Relaxed structures from a DFT study of these cases:
- (tert-butylimido)tris(dimethylamido)tantalum adsorbed on a full inhibitor layer of aniline (bound by aniline → C6H6N* + ½ H2; 2.0 per nm²) on bare W(110)
- the reaction Ta(NtBu)(NMe2)3 → Ta(NtBu)(NMe2)2* + NMe2* (Ta(NtBu)(NMe2)3 = (tert-butylimido)tris(dimethylamido)tantalum) at a full inhibitor layer of aniline (bound by aniline → C6H6N* + ½ H2; 2.0 per nm²) on bare W(110)
- the reaction Ta(NtBu)(NMe2)3 → C10H26N4Ta* + H* (by C-H scission; Ta(NtBu)(NMe2)3 = (tert-butylimido)tris(dimethylamido)tantalum) at a full inhibitor layer of aniline (bound by aniline → C6H6N* + ½ H2; 2.0 per nm²) on bare W(110)
- the reaction [C6H5N]H* + Ta(NtBu)(NMe2)3 → [C6H5N]Ta(NtBu)(NMe2)2* + HNMe2 (Ta(NtBu)(NMe2)3 = (tert-butylimido)tris(dimethylamido)tantalum) at a full inhibitor layer of aniline (bound by aniline → C6H6N* + ½ H2; 2.0 per nm²) on bare W(110)
- (tert-butylimido)tris(dimethylamido)tantalum adsorbed on a full inhibitor layer of aniline (bound by aniline → C6H6N* + ½ H2; 2.0 per nm²), less one molecule per cell, on bare W(110)
- the reaction Ta(NtBu)(NMe2)3 → Ta(NtBu)(NMe2)2* + NMe2* (Ta(NtBu)(NMe2)3 = (tert-butylimido)tris(dimethylamido)tantalum) at a full inhibitor layer of aniline (bound by aniline → C6H6N* + ½ H2; 2.0 per nm²), less one molecule per cell, on bare W(110)

They can include metastable forms and reference structures, such as a clean host or a free molecule. Learned potentials proposed many of the starting structures, and made any amorphous part.

A slab (C28H45N7TaW84), relaxed in r2SCAN+rVV10 with the first 42 atoms held:
165
Lattice="12.9382 0 0 -5.9863 11.47 0 0 0 30" pbc="T T F"
W 3.862 0.273 6
W 11.586 0.819 6
W 6.373 1.365 6
W 1.159 1.912 6
W 8.883 2.458 6
W 3.669 3.004 6
W -1.545 3.55 6
W 6.179 4.096 6
W 0.965 4.643 6
W 8.69 5.189 6
W 3.476 5.735 6
W -1.738 6.281 6
W 5.986 6.827 6
W 0.772 7.374 6
W 8.497 7.92 6
W 3.283 8.466 6
W -1.931 9.012 6
W 5.793 9.558 6
W 0.579 10.104 6
W -4.635 10.651 6
W 3.09 11.197 6
W 0 0 8.235
W 7.724 0.546 8.235
W 2.51 1.092 8.235
W 10.235 1.639 8.235
W 5.021 2.185 8.235
W -0.193 2.731 8.235
W 7.531 3.277 8.235
W 2.317 3.823 8.235
W 10.042 4.37 8.235
W 4.828 4.916 8.235
W -0.386 5.462 8.235
W 7.338 6.008 8.235
W 2.124 6.554 8.235
W -3.09 7.101 8.235
W 4.635 7.647 8.235
W -0.579 8.193 8.235
W 7.145 8.739 8.235
W 1.931 9.285 8.235
W -3.283 9.832 8.235
W 4.441 10.378 8.235
W -0.772 10.924 8.235
W 6.376 1.341 10.447
W 8.868 2.475 10.441
W 8.482 7.947 10.45
W 3.85 0.261 10.497
W 11.59 0.832 10.477
W 1.174 1.907 10.503
W 3.69 3.008 10.505
W -1.564 3.546 10.476
W 6.182 4.083 10.462
W 0.944 4.63 10.454
W 8.692 5.215 10.456
W 3.476 5.724 10.481
W -1.715 6.273 10.451
W 5.965 6.817 10.484
W 0.775 7.377 10.458
W 3.298 8.486 10.472
W -1.952 8.993 10.485
W 5.793 9.583 10.496
W 0.574 10.088 10.465
W -4.636 10.663 10.479
W 3.1 11.21 10.479
W 7.506 3.274 12.528
W 7.689 0.526 12.612
W -0.429 5.449 12.638
W 7.369 5.974 12.647
W 2.144 6.583 12.586
W -3.098 7.008 12.614
W 7.151 8.722 12.596
W 1.982 9.282 12.618
W -0.731 10.865 12.587
W 0.023 0.018 12.747
W 2.56 1.045 12.708
W 10.165 1.654 12.689
W 5.028 2.149 12.679
W -0.184 2.753 12.746
W 2.238 3.922 12.712
W 10.077 4.37 12.705
W 4.674 7.646 12.66
W -0.498 8.149 12.687
W 4.456 10.381 12.71
W 4.966 4.898 12.817
W -3.274 9.858 12.803
N 3.766 1.826 14.405
N 9.97 3.074 14.44
N -0.56 6.865 14.415
C 8.65 7.137 14.528
C 3.781 3.239 14.641
C 2.614 5.415 14.577
C 3.99 6.042 14.591
C -1.839 7.45 14.627
C -4.424 8.622 14.588
C 10.971 2.117 14.713
C 10.49 0.741 14.797
C 2.525 3.952 14.823
C -2.972 6.561 14.754
C 5.512 11.149 14.764
C 0.357 1.405 14.866
C -0.576 2.516 14.897
H 9.107 2.847 14.927
H 7.805 6.536 14.904
H 4.03 7.109 14.882
C -1.978 8.881 14.901
C 12.888 0.032 14.952
C 5.038 3.859 14.983
H 7.54 8.962 14.972
C -3.289 9.438 15.007
C 5.118 5.264 15.069
H 1.846 5.965 15.131
H 0.143 7.128 15.1
H 7.325 0.703 15.173
H 4.151 1.265 15.16
H 1.37 1.604 15.198
H -2.834 5.582 15.199
H 5.224 10.171 15.157
H 5.873 3.241 15.295
H 9.583 0.561 15.365
H -1.146 9.408 15.36
H -5.37 10.811 15.447
H -0.361 3.376 15.526
H 5.971 5.747 15.521
H 1.818 3.584 15.562
H 2.488 9.978 15.579
H -3.435 10.326 15.61
H 6.012 0.022 16.13
C 6.955 0.589 16.216
H 8.08 4.072 16.331
H 6.735 1.585 16.602
C 2.149 10.02 16.629
H 1.23 9.417 16.696
H 10.565 4.016 16.921
N 1.917 11.385 17.061
H 2.917 9.533 17.24
C 7.861 4.429 17.342
H 7.836 5.522 17.314
H -0.218 0.429 17.506
H 6.873 4.065 17.632
H 11.794 1.907 17.797
H -2.616 5.529 17.816
C 10.307 4.439 17.895
H 5.752 9.729 18.124
C 12.064 0.941 18.221
C 8.924 3.943 18.337
N 8.927 2.508 18.39
N 10.874 0.156 18.48
Ta 8.972 0.736 18.544
H -1.873 4.13 18.617
C 5.22 10.282 18.913
H -0.298 1.108 19.143
H 4.322 9.709 19.169
H 1.887 9.736 19.523
C 8.598 4.503 19.727
H 8.597 5.596 19.714
H 5.861 10.292 19.807
H 7.615 4.157 20.052
N 8.156 0.214 20.286
C 1.71 10.316 20.435
H 9.342 4.166 20.451
H 0.629 10.277 20.632
H 8.23 2.028 21.32
H 2.22 9.802 21.262
C 7.874 1.008 21.461
H 6.795 1.044 21.671
H 8.366 0.59 22.351

A slab (C28H45N7TaW84), relaxed in r2SCAN+rVV10 with the first 42 atoms held:
165
Lattice="12.9382 0 0 -5.9863 11.47 0 0 0 30" pbc="T T F"
W 3.862 0.273 6
W 11.586 0.819 6
W 6.373 1.365 6
W 1.159 1.912 6
W 8.883 2.458 6
W 3.669 3.004 6
W -1.545 3.55 6
W 6.179 4.096 6
W 0.965 4.643 6
W 8.69 5.189 6
W 3.476 5.735 6
W -1.738 6.281 6
W 5.986 6.827 6
W 0.772 7.374 6
W 8.497 7.92 6
W 3.283 8.466 6
W -1.931 9.012 6
W 5.793 9.558 6
W 0.579 10.104 6
W -4.635 10.651 6
W 3.09 11.197 6
W 0 0 8.235
W 7.724 0.546 8.235
W 2.51 1.092 8.235
W 10.235 1.639 8.235
W 5.021 2.185 8.235
W -0.193 2.731 8.235
W 7.531 3.277 8.235
W 2.317 3.823 8.235
W 10.042 4.37 8.235
W 4.828 4.916 8.235
W -0.386 5.462 8.235
W 7.338 6.008 8.235
W 2.124 6.554 8.235
W -3.09 7.101 8.235
W 4.635 7.647 8.235
W -0.579 8.193 8.235
W 7.145 8.739 8.235
W 1.931 9.285 8.235
W -3.283 9.832 8.235
W 4.441 10.378 8.235
W -0.772 10.924 8.235
W 6.377 1.341 10.447
W 8.87 2.476 10.441
W 8.48 7.947 10.45
W 3.85 0.261 10.498
W 11.59 0.832 10.477
W 1.174 1.907 10.502
W 3.689 3.008 10.506
W -1.563 3.547 10.477
W 6.182 4.082 10.464
W 0.944 4.63 10.453
W 8.692 5.215 10.457
W 3.476 5.724 10.481
W -1.714 6.274 10.45
W 5.965 6.816 10.485
W 0.775 7.377 10.458
W 3.298 8.484 10.471
W -1.952 8.994 10.486
W 5.793 9.582 10.496
W 0.573 10.087 10.465
W -4.637 10.664 10.479
W 3.1 11.209 10.476
W 7.508 3.271 12.53
W 7.694 0.524 12.606
W -0.429 5.451 12.638
W 7.37 5.972 12.648
W 2.144 6.584 12.586
W -3.097 7.007 12.613
W 7.151 8.722 12.596
W 1.981 9.284 12.62
W -0.725 10.867 12.594
W 0.018 0.02 12.749
W 2.559 1.046 12.708
W 10.163 1.654 12.693
W 5.031 2.144 12.681
W -0.183 2.752 12.745
W 2.236 3.922 12.712
W 10.08 4.372 12.705
W 4.675 7.643 12.661
W -0.498 8.15 12.685
W 4.457 10.377 12.703
W 4.962 4.895 12.817
W -3.272 9.861 12.803
N 3.765 1.828 14.403
N 9.955 3.085 14.448
N -0.56 6.873 14.415
C 8.651 7.143 14.528
C 3.778 3.241 14.641
C 2.607 5.415 14.577
C 3.983 6.043 14.588
C -1.839 7.459 14.621
C -4.425 8.628 14.588
C 10.94 2.12 14.737
C 10.461 0.75 14.814
C 2.521 3.951 14.822
C -2.971 6.571 14.756
C 5.479 11.155 14.761
C 12.861 0.03 14.947
C 0.333 1.404 14.862
C -0.601 2.515 14.893
H 9.082 2.864 14.921
H 7.806 6.542 14.905
H 4.022 7.11 14.88
C -1.975 8.895 14.889
C 5.034 3.861 14.988
H 7.54 8.969 14.972
C -3.29 9.447 15.005
C 5.111 5.265 15.069
H 1.84 5.962 15.135
H 0.142 7.138 15.1
H 4.148 1.265 15.158
H 1.343 1.603 15.199
H -2.832 5.593 15.201
H 5.191 10.174 15.15
H 9.534 0.562 15.346
H 5.868 3.243 15.301
H -1.145 9.423 15.349
H 6.616 0.702 15.447
H -0.379 3.379 15.514
H 5.963 5.752 15.52
H 2.053 10.14 15.518
H -5.404 10.812 15.455
H 1.817 3.582 15.563
H -3.437 10.331 15.614
H 8.04 4.137 16.31
C 6.527 0.615 16.545
C 1.943 10.139 16.618
H 5.625 0.012 16.75
H 10.523 4.088 16.927
H 1.106 9.463 16.859
H 6.37 1.611 16.963
H 2.859 9.705 17.033
N 7.7 0.004 17.131
C 7.816 4.517 17.312
H 7.799 5.61 17.263
H 12.623 0.516 17.439
H 6.822 4.166 17.601
H 11.716 1.991 17.799
H -2.662 5.616 17.798
C 10.256 4.526 17.892
H 5.611 9.793 17.964
C 11.97 1.001 18.174
C 8.866 4.04 18.324
N 10.768 0.221 18.388
N 8.867 2.608 18.398
Ta 8.881 0.831 18.524
H -1.935 4.224 18.627
C 5.093 10.328 18.774
H 4.187 9.762 19.014
H -0.395 1.112 19.107
H 1.838 9.844 19.591
C 8.527 4.621 19.703
H 8.524 5.714 19.672
H 5.738 10.297 19.664
H 7.543 4.279 20.026
N 8.144 0.334 20.307
H 9.266 4.297 20.438
C 1.721 10.434 20.506
H 0.657 10.39 20.781
H 8.256 2.164 21.307
H 2.292 9.935 21.302
C 7.93 1.142 21.488
H 6.868 1.161 21.771
H 8.489 0.746 22.348

A slab (C28H45N7TaW84), relaxed in r2SCAN+rVV10 with the first 42 atoms held:
165
Lattice="12.9382 0 0 -5.9863 11.47 0 0 0 30" pbc="T T F"
W 3.862 0.273 6
W 11.586 0.819 6
W 6.373 1.365 6
W 1.159 1.912 6
W 8.883 2.458 6
W 3.669 3.004 6
W -1.545 3.55 6
W 6.179 4.096 6
W 0.965 4.643 6
W 8.69 5.189 6
W 3.476 5.735 6
W -1.738 6.281 6
W 5.986 6.827 6
W 0.772 7.374 6
W 8.497 7.92 6
W 3.283 8.466 6
W -1.931 9.012 6
W 5.793 9.558 6
W 0.579 10.104 6
W -4.635 10.651 6
W 3.09 11.197 6
W 0 0 8.235
W 7.724 0.546 8.235
W 2.51 1.092 8.235
W 10.235 1.639 8.235
W 5.021 2.185 8.235
W -0.193 2.731 8.235
W 7.531 3.277 8.235
W 2.317 3.823 8.235
W 10.042 4.37 8.235
W 4.828 4.916 8.235
W -0.386 5.462 8.235
W 7.338 6.008 8.235
W 2.124 6.554 8.235
W -3.09 7.101 8.235
W 4.635 7.647 8.235
W -0.579 8.193 8.235
W 7.145 8.739 8.235
W 1.931 9.285 8.235
W -3.283 9.832 8.235
W 4.441 10.378 8.235
W -0.772 10.924 8.235
W 0.942 4.63 10.448
W -1.717 6.274 10.441
W 0.773 7.381 10.437
W 3.305 8.475 10.449
W 3.846 0.259 10.517
W 11.586 0.84 10.489
W 6.368 1.33 10.464
W 1.172 1.908 10.51
W 8.867 2.456 10.468
W 3.687 3.01 10.502
W -1.567 3.545 10.477
W 6.182 4.085 10.466
W 8.686 5.215 10.454
W 3.483 5.723 10.477
W 5.968 6.817 10.489
W 8.485 7.95 10.452
W -1.948 9.012 10.493
W 5.804 9.584 10.485
W 0.573 10.1 10.477
W -4.638 10.672 10.481
W 3.106 11.211 10.475
W 7.478 3.276 12.546
W 5.018 2.174 12.63
W -0.433 5.467 12.631
W 2.142 6.571 12.565
W -3.093 7.01 12.62
W -0.501 8.14 12.632
W 7.161 8.731 12.596
W 2.012 9.249 12.571
W 4.512 10.357 12.632
W 7.683 0.538 12.667
W 2.559 1.063 12.718
W 10.144 1.66 12.75
W 2.228 3.932 12.717
W 10.075 4.384 12.677
W 7.369 5.97 12.651
W 4.685 7.639 12.66
W -0.678 10.82 12.735
W 0.022 0.039 12.774
W -0.193 2.769 12.753
W 4.943 4.913 12.841
W -3.253 9.889 12.815
N 3.768 1.926 14.366
N 10.02 3.193 14.438
N -0.564 6.926 14.398
C 8.648 7.163 14.542
N 0.745 11.197 14.496
C 3.757 3.343 14.612
C 2.535 5.479 14.576
C 3.906 6.127 14.586
C -1.849 7.511 14.599
C -4.443 8.645 14.577
H 1.48 9.136 14.567
H 9.446 0.771 14.683
C 11.032 2.245 14.698
C 5.436 11.242 14.722
C 2.478 4.012 14.825
C -2.967 6.621 14.78
H 3.932 7.203 14.849
C 12.843 0.055 14.947
C 0.365 1.423 14.861
C -0.506 2.593 14.902
H 7.81 6.553 14.922
C -1.995 8.957 14.856
H 7.508 8.982 14.936
H 9.193 3.03 15.009
C 4.985 3.985 15.031
C -3.323 9.479 15.002
H 5.129 10.236 15.042
C 10.491 0.901 15.097
H 4.087 1.359 15.147
H 6.145 1.626 15.148
C 5.031 5.382 15.109
H 1.763 6.01 15.142
H 0.131 7.177 15.098
H 1.387 1.58 15.194
H -2.805 5.633 15.189
C 1.359 10.062 15.185
H 5.829 3.403 15.373
H -1.192 9.481 15.365
H -0.251 3.431 15.545
H 5.876 5.896 15.546
H -5.458 10.821 15.481
C 6.47 0.685 15.574
H 1.802 3.629 15.587
H 2.321 10.332 15.633
H -3.481 10.36 15.612
H 0.709 9.696 15.998
H 7.378 0.876 16.163
H 5.706 0.299 16.274
H 7.953 4.187 16.314
H 9.404 4.783 17.133
H 3.792 8.731 17.109
H 5.291 9.657 17.134
Ta 10.312 0.927 17.293
C 8.375 4.454 17.288
H 6.451 2.498 17.478
H 1.098 0.694 17.722
N 9.138 2.187 17.737
H 7.799 5.294 17.686
C 4.378 9.451 17.7
H 0.505 3.051 17.875
N 3.616 10.666 17.944
N 12.088 1.449 18.006
H 6.82 10.932 18.021
H -1.187 3.516 18.109
H 1.791 9.638 18.164
C 0.185 0.473 18.291
C 8.333 3.264 18.252
C -0.43 2.783 18.386
C 6.881 2.804 18.432
H 4.666 8.963 18.641
C 2.403 10.385 18.687
H 6.272 3.617 18.834
H 1.817 11.294 18.805
H 6.829 1.96 19.122
H 0.443 0.468 19.36
H -0.25 2.853 19.468
H 9.922 4.045 19.511
C 8.896 3.689 19.615
H 2.634 9.981 19.682
H 8.293 4.491 20.047
H 8.896 2.84 20.301

A slab (C28H45N7TaW84), relaxed in r2SCAN+rVV10 with the first 42 atoms held:
165
Lattice="12.9382 0 0 -5.9863 11.47 0 0 0 30" pbc="T T F"
W 3.862 0.273 6
W 11.586 0.819 6
W 6.373 1.365 6
W 1.159 1.912 6
W 8.883 2.458 6
W 3.669 3.004 6
W -1.545 3.55 6
W 6.179 4.096 6
W 0.965 4.643 6
W 8.69 5.189 6
W 3.476 5.735 6
W -1.738 6.281 6
W 5.986 6.827 6
W 0.772 7.374 6
W 8.497 7.92 6
W 3.283 8.466 6
W -1.931 9.012 6
W 5.793 9.558 6
W 0.579 10.104 6
W -4.635 10.651 6
W 3.09 11.197 6
W 0 0 8.235
W 7.724 0.546 8.235
W 2.51 1.092 8.235
W 10.235 1.639 8.235
W 5.021 2.185 8.235
W -0.193 2.731 8.235
W 7.531 3.277 8.235
W 2.317 3.823 8.235
W 10.042 4.37 8.235
W 4.828 4.916 8.235
W -0.386 5.462 8.235
W 7.338 6.008 8.235
W 2.124 6.554 8.235
W -3.09 7.101 8.235
W 4.635 7.647 8.235
W -0.579 8.193 8.235
W 7.145 8.739 8.235
W 1.931 9.285 8.235
W -3.283 9.832 8.235
W 4.441 10.378 8.235
W -0.772 10.924 8.235
W -1.715 6.276 10.449
W 8.485 7.95 10.449
W 3.846 0.262 10.524
W 11.586 0.838 10.488
W 6.377 1.327 10.451
W 1.168 1.903 10.503
W 8.871 2.456 10.465
W 3.689 3.003 10.477
W -1.568 3.549 10.478
W 6.186 4.081 10.451
W 0.943 4.637 10.455
W 8.686 5.215 10.454
W 3.474 5.732 10.459
W 5.97 6.82 10.482
W 0.773 7.373 10.451
W 3.295 8.463 10.464
W -1.947 9.017 10.495
W 5.799 9.582 10.479
W 0.574 10.099 10.479
W -4.634 10.677 10.491
W 3.108 11.211 10.471
W 7.469 3.285 12.55
W 5.034 2.191 12.61
W -0.421 5.483 12.649
W 7.371 5.958 12.633
W -3.1 7.014 12.62
W -0.51 8.165 12.631
W 7.156 8.72 12.593
W 2.009 9.266 12.572
W 4.507 10.347 12.626
W 7.678 0.543 12.672
W 2.588 1.097 12.749
W 10.136 1.658 12.741
W -0.215 2.747 12.746
W 2.232 3.875 12.662
W 10.077 4.385 12.682
W 4.84 4.925 12.741
W 2.161 6.563 12.665
W 4.714 7.611 12.671
W -0.689 10.848 12.748
W 0.02 0.029 12.768
W -3.256 9.895 12.826
N 3.907 2.242 14.385
N 10.023 3.186 14.44
N -0.613 7.021 14.414
C 8.605 7.165 14.531
N 0.72 11.272 14.51
C 3.659 3.669 14.56
C -1.909 7.57 14.605
C -4.507 8.646 14.577
H 1.406 9.214 14.597
H 9.426 0.769 14.705
C 11.027 2.227 14.694
C 4.205 6.085 14.736
C 5.405 11.219 14.705
C 0.352 1.372 14.816
C 2.264 3.956 14.822
C 1.847 5.335 14.832
C -3.001 6.649 14.784
C 12.814 0.01 14.929
C -0.506 2.563 14.889
C 4.667 4.69 14.879
C 2.771 6.425 14.867
H 7.767 6.545 14.905
C -2.082 9.005 14.888
H 7.431 8.967 14.917
H 9.193 3.026 15.007
C -3.413 9.498 15.024
H 5.083 10.215 15.021
C 10.478 0.887 15.089
H 6.18 1.749 15.143
H 0.074 7.289 15.116
H 1.377 1.5 15.157
H 4.117 1.733 15.24
H 0.846 5.492 15.213
H -2.817 5.67 15.208
H 4.89 6.833 15.152
C 1.301 10.131 15.223
H 1.72 3.254 15.438
H 5.559 4.45 15.442
H -1.282 9.542 15.387
H 2.518 7.298 15.464
H -5.505 10.781 15.489
C 6.458 0.789 15.572
H -0.251 3.37 15.572
H -3.595 10.387 15.614
H 2.266 10.383 15.677
H 0.635 9.79 16.034
H 7.361 0.938 16.18
H 5.663 0.436 16.253
H 7.402 3.468 16.263
H 8.762 4.563 16.571
C 7.899 4.074 17.026
H 3.86 8.705 17.064
H 5.357 9.632 17.123
Ta 10.371 0.892 17.291
H 7.201 4.849 17.355
H 1.162 0.636 17.669
C 4.435 9.417 17.673
N 9.213 2.158 17.75
H 0.575 2.998 17.866
N 3.667 10.627 17.922
N 12.159 1.394 17.994
H 6.885 10.874 17.973
H 1.851 9.581 18.121
C 0.256 0.41 18.25
H 6.567 1.947 18.163
C 8.337 3.204 18.209
H -1.11 3.457 18.161
C -0.346 2.718 18.395
H 4.712 8.917 18.611
C 2.449 10.333 18.653
H 9.925 4.577 18.759
H 1.852 11.235 18.768
C 7.103 2.58 18.872
H 6.421 3.359 19.222
C 9.077 4.077 19.23
H 0.532 0.392 19.313
H -0.135 2.761 19.474
H 8.41 4.843 19.634
H 2.675 9.927 19.648
H 7.401 1.97 19.727
H 9.448 3.465 20.053

A slab (C28H45N7TaW84), relaxed in r2SCAN+rVV10 with the first 42 atoms held:
165
Lattice="12.9382 0 0 -5.9863 11.47 0 0 0 30" pbc="T T F"
W 3.862 0.273 6
W 11.586 0.819 6
W 6.373 1.365 6
W 1.159 1.912 6
W 8.883 2.458 6
W 3.669 3.004 6
W -1.545 3.55 6
W 6.179 4.096 6
W 0.965 4.643 6
W 8.69 5.189 6
W 3.476 5.735 6
W -1.738 6.281 6
W 5.986 6.827 6
W 0.772 7.374 6
W 8.497 7.92 6
W 3.283 8.466 6
W -1.931 9.012 6
W 5.793 9.558 6
W 0.579 10.104 6
W -4.635 10.651 6
W 3.09 11.197 6
W 0 0 8.235
W 7.724 0.546 8.235
W 2.51 1.092 8.235
W 10.235 1.639 8.235
W 5.021 2.185 8.235
W -0.193 2.731 8.235
W 7.531 3.277 8.235
W 2.317 3.823 8.235
W 10.042 4.37 8.235
W 4.828 4.916 8.235
W -0.386 5.462 8.235
W 7.338 6.008 8.235
W 2.124 6.554 8.235
W -3.09 7.101 8.235
W 4.635 7.647 8.235
W -0.579 8.193 8.235
W 7.145 8.739 8.235
W 1.931 9.285 8.235
W -3.283 9.832 8.235
W 4.441 10.378 8.235
W -0.772 10.924 8.235
W 6.366 1.345 10.437
W 8.868 2.473 10.436
W -1.711 6.275 10.449
W 3.849 0.259 10.492
W 11.587 0.823 10.486
W 1.174 1.905 10.497
W 3.688 3.006 10.501
W -1.563 3.549 10.471
W 6.183 4.083 10.454
W 0.945 4.628 10.453
W 8.695 5.219 10.452
W 3.477 5.728 10.478
W 5.963 6.82 10.486
W 0.785 7.385 10.46
W 8.486 7.951 10.455
W 3.297 8.5 10.488
W -1.955 8.99 10.481
W 5.795 9.581 10.512
W 0.567 10.084 10.463
W -4.64 10.66 10.485
W 3.094 11.198 10.489
W 7.515 3.276 12.526
W 7.661 0.557 12.576
W -0.417 5.452 12.633
W 7.396 5.95 12.631
W 2.172 6.564 12.576
W -3.098 7.005 12.624
W 4.709 7.605 12.644
W 7.142 8.738 12.623
W -0.747 10.867 12.571
W 0.027 0.015 12.745
W 2.559 1.04 12.71
W 10.17 1.666 12.676
W 5.015 2.161 12.675
W -0.185 2.759 12.744
W 2.26 3.911 12.696
W 10.095 4.377 12.699
W -0.5 8.164 12.675
W 2.001 9.28 12.722
W 4.992 4.894 12.82
W -3.295 9.855 12.806
W 4.365 10.492 12.829
H 5.825 8.3 13.946
N 3.781 1.777 14.414
N 10.036 3.079 14.422
N -0.516 6.858 14.396
C 11.074 2.136 14.626
C 2.65 5.369 14.575
C 4.019 5.994 14.611
C 8.696 7.163 14.575
C -1.791 7.451 14.61
C -4.362 8.65 14.64
H 2.036 8.746 14.614
C 3.811 3.184 14.659
C 10.589 0.742 14.76
C 0.443 1.429 14.835
C 2.561 3.907 14.81
C -2.931 6.578 14.775
C 2.858 9.571 14.813
H 7.646 0.655 14.875
C -0.489 2.546 14.893
H 4.053 7.037 14.94
C -1.897 8.889 14.867
C 5.608 11.16 14.853
C 0.038 0.063 14.971
H 9.195 2.856 14.95
C 5.076 3.797 14.969
H 7.848 6.574 14.954
C -3.204 9.459 15.006
H 1.462 1.626 15.145
C 5.162 5.209 15.051
H 1.876 5.913 15.128
H 0.183 7.107 15.092
H 7.646 9.007 15.086
H 4.183 1.206 15.153
H -2.788 5.596 15.214
H 3.669 8.955 15.202
H 0.469 10.85 15.232
H 5.915 3.176 15.267
H 9.705 0.618 15.369
H -1.065 9.389 15.355
H 5.339 10.235 15.357
H -5.259 10.853 15.446
H 1.837 3.542 15.532
H 6.01 5.688 15.518
H -0.301 3.385 15.555
H -3.325 10.331 15.638
C 1.373 11.335 15.623
N 2.433 10.405 15.891
H 5.832 7.923 16.288
H 7.078 0.419 16.531
H 10.161 2.525 17.154
H 3.826 6.576 17.235
C 6.219 8.011 17.308
H 6.767 8.953 17.382
H 8.559 1.881 17.525
H 6.918 7.189 17.486
H 12.128 1.237 17.593
Ta 3.109 10.473 17.803
C 9.588 1.955 17.899
N 4.187 9.09 18.048
N 10.175 0.646 18.117
C 4.292 6.671 18.216
C 5.068 7.99 18.321
C 11.589 0.758 18.423
H 4.956 5.816 18.364
H 6.029 11.24 18.587
H 7.047 0.864 18.844
H 9.559 2.547 18.825
H 3.509 6.635 18.976
N 1.579 10.299 19.073
H -0.312 11.251 19.118
H 11.752 1.366 19.324
C 0.738 11.439 19.383
H 1.829 8.288 19.596
H 0.147 8.852 19.631
C 5.632 8.14 19.74
C 1.189 9.134 19.842
H 6.193 9.072 19.83
H 6.298 7.308 19.98
H 6.76 0.212 20.454
H 4.818 8.159 20.467
H 1.263 9.325 20.922
